Relaxed structures: Li2O

In Li2O, every Li atom was replaced by Na, K or Ag. Each began in the structure of Li2O, and the atoms and the lattice relaxed within its symmetry.

Na2O (Pnma), relaxed in r2SCAN:
{"group": "Pnma", "cell": {"a": 6.017, "b": 3.673, "c": 7.002}, "sites": [["Na", "4c", 0.0128, 0.25, 0.8368], ["Na", "4c", 0.144, 0.25, 0.4204], ["O", "4c", 0.2465, 0.75, 0.6037]]}
